Relaxed structures from a DFT study of these cases:
- an O vacancy with added 2 H near the interface of nitrided SiO2 on the polar faces of 4H-SiC
- an O vacancy near the interface of nitrided SiO2 on the polar faces of 4H-SiC

They can include metastable forms and reference structures, such as a clean host or a free molecule. Learned potentials proposed many of the starting structures, and made any amorphous part.

A periodic cell (C83H5N13O61Si122, charge +2), relaxed in r2SCAN:
284
Lattice="11.0972 0 0 -0.4268 11.089 0 -0.4669 -0.38 26.8402" pbc="T T T"
C 7.989 0.701 0.541
C 2.029 2.056 0.71
C 6.343 6.511 0.747
C 3.288 7.285 0.682
C 0.212 7.945 0.679
C 10.133 2.937 0.793
N 5.009 1.374 0.922
C 1.22 5.054 0.86
N 8.378 8.783 0.882
N 5.409 9.564 0.86
N 2.453 10.247 0.938
N 10.546 10.968 0.895
N 7.099 3.604 0.972
N 4.198 4.28 0.97
N 9.254 5.819 1.006
Si 7.107 10.006 1.236
Si 1.58 0.322 1.346
Si 9.732 1.133 1.295
Si 6.685 1.898 1.34
Si 3.76 2.584 1.347
Si 5.03 7.849 1.261
Si 1.997 8.548 1.318
Si 10.05 9.286 1.28
Si 4.142 10.755 1.347
Si 0.768 3.328 1.415
Si 8.781 4.131 1.418
Si 5.846 4.774 1.424
Si 2.949 5.512 1.412
Si 8.052 7.072 1.388
Si -0.153 6.245 1.454
C 1.582 0.373 3.245
C 9.688 1.129 3.21
C 6.714 1.852 3.24
C 4.997 7.769 3.188
C 1.996 8.493 3.223
C 10.13 9.235 3.204
C 7.133 10.024 3.177
C 4.145 10.729 3.243
C 3.716 2.587 3.253
C 0.75 3.33 3.29
C 8.836 4.083 3.296
C 5.86 4.823 3.299
C 2.887 5.559 3.288
C -0.115 6.282 3.313
C 7.984 7.052 3.273
Si 6.702 8.294 3.839
Si 3.714 9.001 3.846
Si 8.842 10.481 3.827
Si 6.28 0.133 3.86
Si 3.291 0.865 3.876
Si 0.305 1.599 3.869
Si 8.412 2.348 3.873
Si 5.428 3.084 3.882
Si 2.459 3.825 3.897
Si 10.551 4.556 3.907
Si 7.561 5.324 3.905
Si 4.587 6.06 3.887
Si 1.597 6.783 3.891
Si 9.695 7.535 3.887
Si 0.726 9.734 3.858
C 8.84 10.472 5.747
C 6.279 0.129 5.772
C 3.295 0.868 5.782
C 0.306 1.602 5.773
C 8.417 2.345 5.784
C 5.435 3.087 5.783
C 2.455 3.83 5.791
C 10.553 4.563 5.803
C 7.563 5.318 5.802
C 4.583 6.06 5.785
C 1.595 6.787 5.79
C 9.694 7.532 5.785
C 6.697 8.278 5.76
C 3.715 8.998 5.766
C 0.732 9.732 5.769
Si 1.588 0.365 6.384
Si 9.697 1.098 6.366
Si 6.707 1.848 6.385
Si 3.73 2.593 6.396
Si 0.747 3.329 6.384
Si 8.839 4.078 6.381
Si 5.85 4.82 6.391
Si 2.88 5.559 6.398
Si -0.117 6.303 6.384
Si 7.982 7.051 6.388
Si 4.997 7.78 6.397
Si 2.013 8.509 6.404
Si 10.125 9.253 6.393
Si 7.132 9.992 6.383
Si 4.144 10.722 6.393
C 1.591 0.363 8.28
C 9.697 1.089 8.263
C 6.706 1.845 8.292
C 3.737 2.598 8.29
C 0.752 3.333 8.282
C 8.835 4.082 8.311
C 5.843 4.822 8.296
C 2.881 5.558 8.291
C -0.116 6.309 8.276
C 7.981 7.049 8.296
C 4.997 7.772 8.302
C 2.011 8.507 8.316
C 10.126 9.254 8.303
C 7.131 9.988 8.293
C 4.143 10.719 8.304
Si 10.136 2.805 8.809
Si -0.103 -0.117 8.921
Si 7.992 0.615 8.908
Si 4.993 1.353 8.922
Si 2.044 2.074 8.888
Si 7.091 3.573 8.864
Si 4.142 4.324 8.938
Si 1.173 5.092 8.884
Si 9.286 5.847 8.867
Si 6.273 6.547 8.927
Si 3.292 7.276 8.944
Si 0.303 8.021 8.945
Si 8.419 8.774 8.926
Si 5.423 9.488 8.931
Si 2.434 10.229 8.944
C 10.114 2.81 10.703
C -0.098 -0.104 10.844
C 7.997 0.622 10.824
C 4.993 1.357 10.833
C 2.047 2.075 10.766
C 7.113 3.577 10.814
C 1.17 5.101 10.759
C 9.284 5.818 10.817
C 6.283 6.54 10.833
C 8.423 8.769 10.83
C 5.418 9.478 10.84
Si 8.849 4.074 10.889
C 4.158 4.328 10.857
C 3.282 7.267 10.857
C 0.281 8.004 10.867
C 2.424 10.225 10.863
Si 0.752 3.345 11.186
Si 9.716 1.114 11.41
Si 6.695 1.836 11.408
Si 7.984 7.047 11.434
Si 7.122 9.979 11.443
Si 1.603 0.393 11.51
Si 3.717 2.603 11.466
Si 5.862 4.837 11.485
Si 2.855 5.544 11.491
Si -0.101 6.265 11.513
Si 4.983 7.747 11.484
Si 1.989 8.491 11.489
Si 10.126 9.27 11.482
Si 4.138 10.711 11.46
C 0.705 3.34 12.918
C 6.688 1.868 13.323
C 8.023 7.039 13.294
C 7.119 9.992 13.331
C 4.143 10.706 13.347
C 9.752 1.156 13.362
C 3.714 2.613 13.374
C 5.922 4.828 13.397
C 2.83 5.503 13.431
C 4.97 7.712 13.406
C 1.971 8.482 13.374
C 10.124 9.319 13.389
C 1.61 0.419 13.505
C -0.134 6.24 13.472
Si 8.411 2.308 13.659
Si 0.41 1.844 13.943
Si 2.247 3.736 13.899
Si 6.697 8.243 13.95
Si 3.686 8.974 13.938
Si 6.261 0.115 13.955
Si 3.358 0.89 14.023
Si 5.432 3.141 14.021
Si 7.612 5.388 14.042
Si 9.685 7.599 13.988
Si 8.796 10.528 13.966
C 8.915 3.988 14.079
Si -0.299 4.392 14.055
Si 4.55 5.96 14.067
Si 1.571 6.737 14.101
Si 0.735 9.744 14.086
H 8.796 3.813 15.176
C 0.851 3.301 15.25
H 6.702 8.244 15.422
O 3.677 1.009 15.635
O 7.745 5.714 15.644
O 3.498 8.918 15.559
O 8.549 10.796 15.572
N 6.277 0.324 15.678
O 4.558 5.644 15.694
N 9.466 7.878 15.685
N 5.481 3.095 15.772
N 0.763 9.444 15.827
N 1.606 6.796 15.871
Si 5.111 1.454 16.321
H 0.906 3.263 16.338
Si 2.145 8.429 16.322
Si 8.902 6.473 16.501
Si 7.214 10.814 16.555
O 10.258 5.519 16.657
Si -0.609 8.843 16.717
Si 5.05 4.497 16.766
H 7.023 9.464 17.073
Si 0.552 6.275 17.181
O 6.123 5.215 17.75
O 0.001 7.716 17.719
O 7.797 0.789 17.761
O 3.942 3.9 17.817
O 2.607 8.394 17.842
O 9.779 9.775 17.824
O 4.935 1.498 17.925
O 8.189 6.903 17.85
O 1.089 5.652 18.591
Si 6.839 6.399 18.599
Si 4.015 2.572 18.768
O 5.885 7.696 18.767
O 0.254 0.725 18.87
O 2.53 1.982 18.954
Si 10.001 10.529 19.248
Si 7.582 0.406 19.333
O 2.016 10.417 19.31
Si 2.435 8.857 19.376
O 5.982 10.365 19.445
Si 1.716 0.755 19.579
O 8.979 -0.224 19.799
Si 5.483 8.854 19.838
O 7.412 5.815 19.977
Si 0.649 6.371 20.035
O 7.417 1.791 20.128
O 10.112 6.231 20.116
O 1.389 7.833 20.08
O 3.889 8.81 20.062
O 4.64 2.802 20.223
O -0.385 9.839 20.564
Si 8.79 5.542 20.789
O 8.925 3.918 20.905
O 1.457 0.857 21.185
O 6.18 8.429 21.221
Si 7.912 2.735 21.367
O 1.177 5.644 21.383
Si 5.124 2.62 21.756
Si 0.214 10.685 21.844
O 6.536 3.401 21.925
O 5.443 1.079 22.165
O 8.575 6.185 22.24
O 7.599 10.411 22.163
O 8.634 1.834 22.503
Si 6.602 9.21 22.559
O 3.963 3.118 22.744
O 10.526 0.069 22.775
O 1.254 9.896 22.803
Si 8.965 0.328 23.002
Si 1.288 5.78 22.991
O 5.317 9.83 23.306
O 2.348 6.917 23.431
O 1.818 4.372 23.549
Si 7.726 6.625 23.522
O 7.339 8.18 23.516
Si 5.271 0.257 23.553
O 6.396 5.711 23.663
O -0.104 6.136 23.723
O 3.706 0.234 23.867
Si 3.173 3.662 24.034
Si 2.034 10.352 24.159
O 8.607 0.015 24.568
O 4.588 7.314 24.703
O 6.122 0.903 24.794
O 4.194 4.676 24.774
Si 5.292 5.855 24.822
O 8.632 6.518 24.837
Si 2.99 7.519 24.779
O 2.575 9.054 24.931
O 1.502 0.12 25.132
O 2.645 2.533 25.068
Si 10.131 6.048 25.088
O -0.057 2.146 25.202
O 8.268 2.378 25.348
Si 7.593 0.879 25.505
O 10.003 4.466 25.462
Si 1.422 1.646 25.669
Si 9.739 2.91 25.809
O 2.519 6.694 26.111
O -0.278 7.141 26.115
O 6.131 5.845 26.202
H 0.796 4.679 26.61

A periodic cell (C83H5N13O61Si122), relaxed in r2SCAN:
284
Lattice="11.0972 0 0 -0.4268 11.089 0 -0.4669 -0.38 26.8402" pbc="T T T"
C 7.987 0.702 0.546
C 2.029 2.059 0.714
C 3.288 7.289 0.695
C 0.21 7.947 0.686
C 10.131 2.938 0.798
C 6.342 6.515 0.755
N 5.006 1.377 0.925
C 1.217 5.058 0.865
N 8.376 8.786 0.887
N 5.406 9.566 0.867
N 2.451 10.249 0.942
N 10.545 10.971 0.898
N 7.096 3.607 0.971
N 4.195 4.284 0.972
N 9.252 5.823 1.006
Si 9.73 1.135 1.31
Si 5.029 7.853 1.281
Si 1.995 8.551 1.333
Si 10.047 9.288 1.295
Si 7.105 10.007 1.255
Si 1.578 0.324 1.361
Si 6.682 1.902 1.353
Si 3.759 2.588 1.363
Si 0.766 3.331 1.427
Si 8.778 4.135 1.431
Si 5.843 4.776 1.436
Si 2.946 5.515 1.427
Si 8.05 7.076 1.403
Si 4.14 10.758 1.362
Si -0.157 6.249 1.467
C 9.684 1.133 3.214
C 6.71 1.857 3.244
C 4.994 7.773 3.198
C 1.993 8.497 3.23
C 10.126 9.239 3.21
C 7.13 10.029 3.185
C 4.143 10.733 3.25
C 1.578 0.378 3.25
C 3.713 2.591 3.26
C 0.747 3.333 3.293
C 8.832 4.087 3.299
C 5.857 4.828 3.302
C 2.883 5.564 3.294
C -0.118 6.287 3.317
C 7.981 7.057 3.278
Si 8.838 10.487 3.846
Si 6.277 0.14 3.878
Si 3.287 0.869 3.892
Si 0.3 1.605 3.886
Si 8.408 2.353 3.89
Si 5.427 3.089 3.9
Si 2.454 3.829 3.913
Si 10.548 4.561 3.923
Si 7.558 5.328 3.921
Si 4.584 6.063 3.905
Si 1.592 6.787 3.907
Si 9.691 7.539 3.905
Si 6.7 8.298 3.859
Si 3.711 9.006 3.864
Si 0.722 9.739 3.873
C 6.276 0.138 5.781
C 3.289 0.874 5.787
C 0.3 1.607 5.778
C 8.412 2.351 5.784
C 5.432 3.093 5.789
C 2.448 3.834 5.797
C 10.549 4.569 5.802
C 7.558 5.324 5.802
C 4.58 6.063 5.793
C 1.588 6.791 5.797
C 9.689 7.538 5.792
C 6.695 8.283 5.769
C 3.711 9.004 5.772
C 0.727 9.737 5.772
C 8.836 10.48 5.753
Si 1.58 0.371 6.398
Si 9.689 1.11 6.394
Si 6.707 1.859 6.415
Si 3.727 2.6 6.411
Si 0.735 3.335 6.408
Si 8.833 4.084 6.406
Si 5.852 4.824 6.42
Si 2.876 5.563 6.414
Si -0.127 6.305 6.408
Si 7.979 7.051 6.415
Si 4.994 7.784 6.415
Si 2.008 8.514 6.419
Si 10.117 9.259 6.41
Si 7.128 9.999 6.404
Si 4.141 10.73 6.411
C 1.582 0.367 8.28
C 9.688 1.106 8.274
C 6.706 1.863 8.307
C 3.733 2.605 8.291
C 0.736 3.338 8.29
C 8.827 4.089 8.28
C 5.848 4.822 8.309
C 2.877 5.563 8.294
C -0.132 6.311 8.285
C 7.98 7.047 8.308
C 4.992 7.779 8.307
C 2.005 8.513 8.318
C 10.119 9.264 8.305
C 7.126 9.997 8.301
C 4.138 10.729 8.31
Si -0.119 -0.101 8.939
Si 7.986 0.632 8.937
Si 4.997 1.369 8.941
Si 2.034 2.081 8.89
Si 10.093 2.838 8.87
Si 7.13 3.593 8.937
Si 4.144 4.329 8.948
Si 1.163 5.096 8.891
Si 9.268 5.808 8.928
Si 6.272 6.548 8.941
Si 0.291 8.025 8.95
Si 8.412 8.774 8.938
Si 5.419 9.497 8.944
Si 3.286 7.281 8.954
Si 2.428 10.238 8.953
C 10.085 2.837 10.721
C -0.113 -0.089 10.849
C 7.988 0.636 10.838
C 4.993 1.37 10.838
C 2.045 2.072 10.753
C 7.137 3.597 10.833
C 1.163 5.108 10.754
C 9.273 5.806 10.826
C 6.274 6.546 10.838
C 8.414 8.782 10.832
C 5.411 9.486 10.845
C 4.146 4.332 10.858
C 3.275 7.273 10.861
C 0.278 8.023 10.86
C 2.419 10.232 10.864
Si 0.731 3.336 11.159
Si 8.866 4.071 11.435
Si 7.992 7.048 11.431
Si 1.589 0.399 11.508
Si 9.705 1.151 11.457
Si 6.7 1.873 11.454
Si 3.705 2.605 11.469
Si 5.865 4.823 11.48
Si 2.843 5.544 11.492
Si -0.122 6.281 11.488
Si 4.982 7.752 11.489
Si 1.982 8.5 11.49
Si 10.117 9.286 11.481
Si 7.118 10 11.453
Si 4.135 10.728 11.461
C 0.732 3.328 12.884
C 6.68 1.878 13.332
C 8.903 4.062 13.338
C 8.002 7.057 13.295
C 7.108 10.005 13.34
C 4.132 10.715 13.346
C 9.72 1.177 13.372
C 3.689 2.619 13.381
C 5.907 4.83 13.396
C 2.822 5.507 13.433
C -0.129 6.26 13.447
C 4.961 7.72 13.411
C 1.965 8.491 13.377
C 10.109 9.321 13.39
C 1.593 0.423 13.504
Si 6.256 0.152 13.942
Si 0.357 1.842 13.916
Si 2.209 3.741 13.898
Si -0.381 4.39 13.899
Si 7.668 5.332 13.921
Si 6.695 8.251 13.947
Si 3.682 8.989 13.931
Si 3.339 0.894 14.016
Si 8.398 2.374 13.966
Si 5.427 3.125 13.999
Si 9.676 7.591 13.96
Si 8.793 10.561 13.96
Si 4.551 5.957 14.057
Si 1.566 6.739 14.089
Si 0.715 9.751 14.077
C 0.727 3.31 15.206
H 8.392 2.407 15.446
H 6.706 8.218 15.425
O 7.959 5.452 15.541
O 3.654 0.995 15.638
O 3.488 8.947 15.558
O 8.545 10.714 15.587
N 6.257 0.312 15.684
O 4.555 5.654 15.697
N 9.502 7.785 15.676
N 5.431 3.085 15.763
N 0.736 9.439 15.829
N 1.632 6.806 15.872
Si 5.094 1.445 16.304
H 0.716 3.288 16.296
Si 2.135 8.449 16.305
Si 8.984 6.331 16.438
Si 7.2 10.804 16.538
Si 5.035 4.48 16.736
O 10.354 5.456 16.717
Si -0.623 8.788 16.706
H 6.983 9.471 17.094
Si 0.61 6.268 17.187
O 6.129 5.182 17.72
O 0.03 7.699 17.734
O 7.807 0.771 17.759
O 3.938 3.91 17.829
O 8.216 6.79 17.756
O 2.597 8.442 17.834
O 9.748 9.7 17.839
O 4.923 1.492 17.921
Si 6.879 6.352 18.541
O 1.163 5.665 18.611
O 5.965 7.676 18.745
O 0.31 0.646 18.818
Si 4.019 2.574 18.758
O 2.534 1.988 18.983
Si 10.017 10.489 19.224
Si 7.612 0.399 19.322
Si 2.475 8.855 19.378
O 2.099 10.426 19.409
O 6.029 10.342 19.471
Si 1.737 0.741 19.584
O 9.026 -0.185 19.809
Si 5.537 8.819 19.815
O 7.45 5.79 19.936
Si 0.687 6.379 20.031
O 3.944 8.752 20.031
O 7.427 1.783 20.129
O 10.146 6.225 20.124
O 1.429 7.841 20.102
O 4.65 2.803 20.22
O -0.376 9.813 20.56
Si 8.813 5.535 20.77
O 8.947 3.912 20.919
O 1.406 0.873 21.18
O 6.208 8.392 21.216
Si 7.927 2.726 21.361
O 1.197 5.649 21.391
Si 5.137 2.62 21.747
Si 0.206 10.674 21.833
O 6.552 3.395 21.924
O 5.454 1.078 22.161
O 8.568 6.191 22.218
O 7.598 10.401 22.159
O 8.644 1.822 22.501
Si 6.604 9.195 22.547
O 3.982 3.117 22.747
O 10.521 0.032 22.783
O 1.264 9.905 22.793
Si 8.964 0.314 23.002
Si 1.295 5.78 22.995
O 5.312 9.82 23.281
O 2.345 6.923 23.442
Si 5.279 0.251 23.543
O 1.833 4.372 23.549
Si 7.729 6.62 23.51
O 7.338 8.176 23.521
O 6.399 5.709 23.663
O -0.099 6.123 23.728
O 3.714 0.237 23.858
Si 3.186 3.659 24.036
Si 2.038 10.36 24.151
O 8.604 0.003 24.568
O 4.59 7.316 24.689
O 6.129 0.887 24.788
O 4.203 4.676 24.776
Si 5.298 5.86 24.826
O 8.638 6.51 24.821
Si 2.994 7.525 24.786
O 2.583 9.063 24.923
O 1.508 0.127 25.124
O 2.649 2.531 25.066
Si 10.134 6.043 25.095
O -0.053 2.148 25.206
O 8.274 2.365 25.346
Si 7.596 0.868 25.515
O 9.998 4.46 25.461
Si 1.426 1.649 25.679
Si 9.739 2.905 25.82
O 2.528 6.705 26.117
O -0.283 7.142 26.116
O 6.131 5.862 26.205
H 0.795 4.683 26.616

A periodic cell (C83H5N13O61Si122, charge +1, net moment 1 μB), relaxed in r2SCAN:
284
Lattice="11.0972 0 0 -0.4268 11.089 0 -0.4669 -0.38 26.8402" pbc="T T T"
C 7.986 0.693 0.537
C 2.027 2.047 0.705
C 6.34 6.502 0.746
C 3.287 7.276 0.683
C 0.211 7.936 0.679
C 10.132 2.928 0.789
N 5.005 1.363 0.916
C 1.217 5.045 0.856
N 8.377 8.773 0.877
N 5.407 9.553 0.857
N 2.451 10.236 0.934
N 10.544 10.957 0.889
N 7.095 3.594 0.965
N 4.194 4.271 0.964
N 9.252 5.81 0.999
Si 7.105 9.995 1.238
Si 1.578 0.311 1.346
Si 9.73 1.123 1.294
Si 6.681 1.889 1.34
Si 3.758 2.575 1.348
Si 5.028 7.84 1.266
Si 1.995 8.537 1.322
Si 10.048 9.275 1.282
Si 4.14 10.744 1.348
Si 0.766 3.319 1.415
Si 8.778 4.122 1.418
Si 5.843 4.763 1.423
Si 2.946 5.502 1.413
Si 8.05 7.063 1.389
Si -0.156 6.236 1.454
C 1.58 0.363 3.24
C 9.686 1.117 3.203
C 6.71 1.84 3.234
C 3.714 2.576 3.248
C 4.995 7.759 3.188
C 1.994 8.482 3.223
C 10.128 9.223 3.201
C 7.131 10.012 3.174
C 4.143 10.717 3.239
C 0.748 3.319 3.284
C 8.833 4.072 3.289
C 5.856 4.813 3.293
C 2.883 5.55 3.284
C -0.118 6.272 3.309
C 7.982 7.042 3.268
Si 6.701 8.281 3.844
Si 8.839 10.469 3.829
Si 6.277 0.122 3.861
Si 3.288 0.854 3.877
Si 0.303 1.589 3.869
Si 8.409 2.336 3.871
Si 5.426 3.074 3.883
Si 2.457 3.814 3.897
Si 10.549 4.546 3.907
Si 7.558 5.314 3.905
Si 4.583 6.049 3.889
Si 1.592 6.771 3.896
Si 9.692 7.522 3.892
Si 3.711 8.99 3.85
Si 0.724 9.724 3.861
C 8.839 10.458 5.741
C 6.277 0.115 5.766
C 3.293 0.857 5.777
C 0.304 1.591 5.766
C 8.414 2.331 5.769
C 5.432 3.076 5.777
C 2.453 3.819 5.785
C 10.552 4.551 5.792
C 7.559 5.307 5.791
C 4.578 6.049 5.78
C 1.587 6.773 5.793
C 9.691 7.518 5.785
C 6.697 8.262 5.761
C 3.711 8.985 5.764
C 0.729 9.721 5.767
Si 1.585 0.356 6.385
Si 9.693 1.087 6.365
Si 6.706 1.836 6.385
Si 3.728 2.584 6.396
Si 0.744 3.319 6.385
Si 8.835 4.065 6.378
Si 5.848 4.81 6.393
Si 2.876 5.547 6.402
Si -0.127 6.285 6.398
Si 7.982 7.031 6.401
Si 4.996 7.767 6.402
Si 2.008 8.496 6.409
Si 10.121 9.239 6.396
Si 7.132 9.978 6.387
Si 4.142 10.71 6.393
C 1.59 0.354 8.275
C 9.696 1.077 8.251
C 6.703 1.833 8.28
C 3.732 2.589 8.286
C 0.748 3.324 8.271
C 8.829 4.062 8.265
C 5.842 4.812 8.286
C 2.877 5.547 8.29
C -0.132 6.286 8.289
C 7.987 7.022 8.309
C 4.996 7.76 8.301
C 2.004 8.493 8.316
C 10.124 9.237 8.299
C 7.132 9.972 8.29
C 4.14 10.706 8.297
Si 10.118 2.807 8.808
Si 7.992 0.608 8.904
Si 4.992 1.344 8.915
Si 2.035 2.069 8.888
Si 7.108 3.568 8.866
Si 4.145 4.315 8.936
Si 1.167 5.078 8.89
Si 9.271 5.782 8.911
Si 6.275 6.531 8.931
Si 3.29 7.265 8.946
Si 8.419 8.751 8.931
Si 5.423 9.478 8.93
Si 2.431 10.218 8.942
Si -0.534 10.959 8.914
Si 0.293 8 8.951
C 10.124 2.786 10.665
C -0.093 -0.125 10.826
C 7.998 0.619 10.814
C 4.981 1.344 10.815
C 2.04 2.073 10.768
C 7.085 3.563 10.764
C 1.169 5.092 10.762
C 6.283 6.532 10.836
C 8.425 8.75 10.833
C 5.42 9.472 10.836
C 4.155 4.324 10.855
C 9.267 5.744 10.865
C 3.283 7.261 10.857
C 0.275 7.984 10.872
C 2.423 10.215 10.859
Si 0.733 3.337 11.191
Si 8.826 3.962 11.195
Si 9.735 1.107 11.397
Si 6.679 1.84 11.394
Si 7.993 7.019 11.45
Si 7.129 9.979 11.437
Si 1.601 0.387 11.5
Si 3.715 2.597 11.457
Si 5.869 4.822 11.477
Si 2.853 5.537 11.49
Si -0.116 6.242 11.526
Si 4.989 7.742 11.483
Si 1.985 8.482 11.487
Si 10.127 9.261 11.479
Si 4.138 10.707 11.452
C 0.681 3.365 12.929
C 9.76 1.19 13.327
C 6.702 1.903 13.292
C 8.03 7.045 13.314
C 7.129 10.012 13.323
C 4.156 10.721 13.341
C 3.716 2.623 13.365
C 5.943 4.837 13.4
C 2.838 5.51 13.433
C 4.979 7.722 13.404
C 1.98 8.492 13.374
C 10.125 9.34 13.388
C 1.615 0.43 13.495
Si 8.456 2.462 13.511
C -0.128 6.252 13.492
Si 6.285 0.159 13.934
Si 0.401 1.852 13.931
Si 2.246 3.743 13.894
Si 6.706 8.265 13.948
Si 3.699 8.989 13.932
Si 8.801 10.581 13.949
Si 3.363 0.901 14.01
Si 5.447 3.146 14.003
Si 9.689 7.619 13.993
Si -0.303 4.407 14.119
Si 7.629 5.398 14.103
Si 4.565 5.967 14.06
Si 1.578 6.746 14.099
Si 0.739 9.759 14.075
C 8.934 4.018 14.322
C 0.885 3.303 15.26
H 8.833 3.83 15.405
H 6.695 8.289 15.42
O 3.68 1.017 15.627
O 3.508 8.928 15.556
O 8.561 10.822 15.563
N 6.284 0.347 15.665
O 4.567 5.662 15.695
O 7.683 5.814 15.692
N 9.469 7.913 15.695
N 5.476 3.109 15.765
N 0.775 9.466 15.823
N 1.608 6.814 15.875
Si 5.114 1.468 16.304
H 0.964 3.252 16.346
Si 2.152 8.446 16.314
Si 8.886 6.525 16.521
Si 7.224 10.847 16.534
O 10.239 5.562 16.68
Si -0.597 8.874 16.711
Si 5.055 4.508 16.756
H 7.036 9.501 17.069
Si 0.545 6.305 17.178
O 0.011 7.751 17.726
O 7.8 0.811 17.756
O 3.947 3.914 17.817
O 6.12 5.223 17.763
O 2.616 8.416 17.838
O 9.795 9.809 17.821
O 4.934 1.506 17.914
O 8.192 6.944 17.888
O 1.083 5.674 18.589
Si 6.834 6.412 18.603
Si 4.022 2.582 18.757
O 5.867 7.701 18.774
O 0.248 0.76 18.891
O 2.534 2 18.962
Si 10.001 10.553 19.246
Si 7.582 0.418 19.319
O 2.004 10.433 19.307
Si 2.431 8.875 19.369
O 5.982 10.377 19.445
Si 1.717 0.775 19.584
O 8.976 -0.212 19.798
Si 5.476 8.869 19.835
O 7.402 5.825 19.985
Si 0.645 6.389 20.029
O 7.415 1.799 20.126
O 10.108 6.247 20.122
O 1.39 7.85 20.083
O 3.882 8.838 20.067
O 4.649 2.805 20.216
O -0.388 9.857 20.563
Si 8.786 5.551 20.785
O 8.923 3.927 20.903
O 1.466 0.868 21.195
O 6.173 8.439 21.219
Si 7.912 2.741 21.363
O 1.173 5.657 21.378
Si 5.127 2.621 21.749
Si 0.216 10.695 21.843
O 6.537 3.402 21.928
O 5.446 1.08 22.162
O 8.576 6.186 22.243
O 7.606 10.41 22.162
O 8.636 1.838 22.497
Si 6.603 9.214 22.556
O 3.962 3.115 22.735
O 10.53 0.078 22.778
O 1.253 9.897 22.799
Si 8.967 0.332 23
Si 1.283 5.783 22.985
O 5.322 9.834 23.309
O 2.342 6.919 23.431
O 1.816 4.371 23.534
Si 7.724 6.625 23.522
O 7.337 8.18 23.512
Si 5.272 0.261 23.551
O 6.395 5.71 23.66
O -0.108 6.131 23.721
O 3.706 0.234 23.86
Si 3.169 3.659 24.024
Si 2.035 10.352 24.154
O 8.603 0.015 24.564
O 4.585 7.311 24.69
O 6.121 0.908 24.793
O 4.19 4.675 24.763
Si 5.288 5.854 24.818
O 8.63 6.517 24.836
Si 2.988 7.518 24.778
O 2.578 9.055 24.924
O 1.502 0.119 25.125
O 2.638 2.532 25.058
Si 10.129 6.043 25.088
O -0.059 2.143 25.197
O 8.267 2.374 25.344
Si 7.591 0.876 25.507
O 9.998 4.46 25.453
Si 1.419 1.643 25.668
Si 9.737 2.905 25.809
O 2.522 6.693 26.108
O -0.278 7.135 26.111
O 6.123 5.844 26.198
H 0.794 4.67 26.606
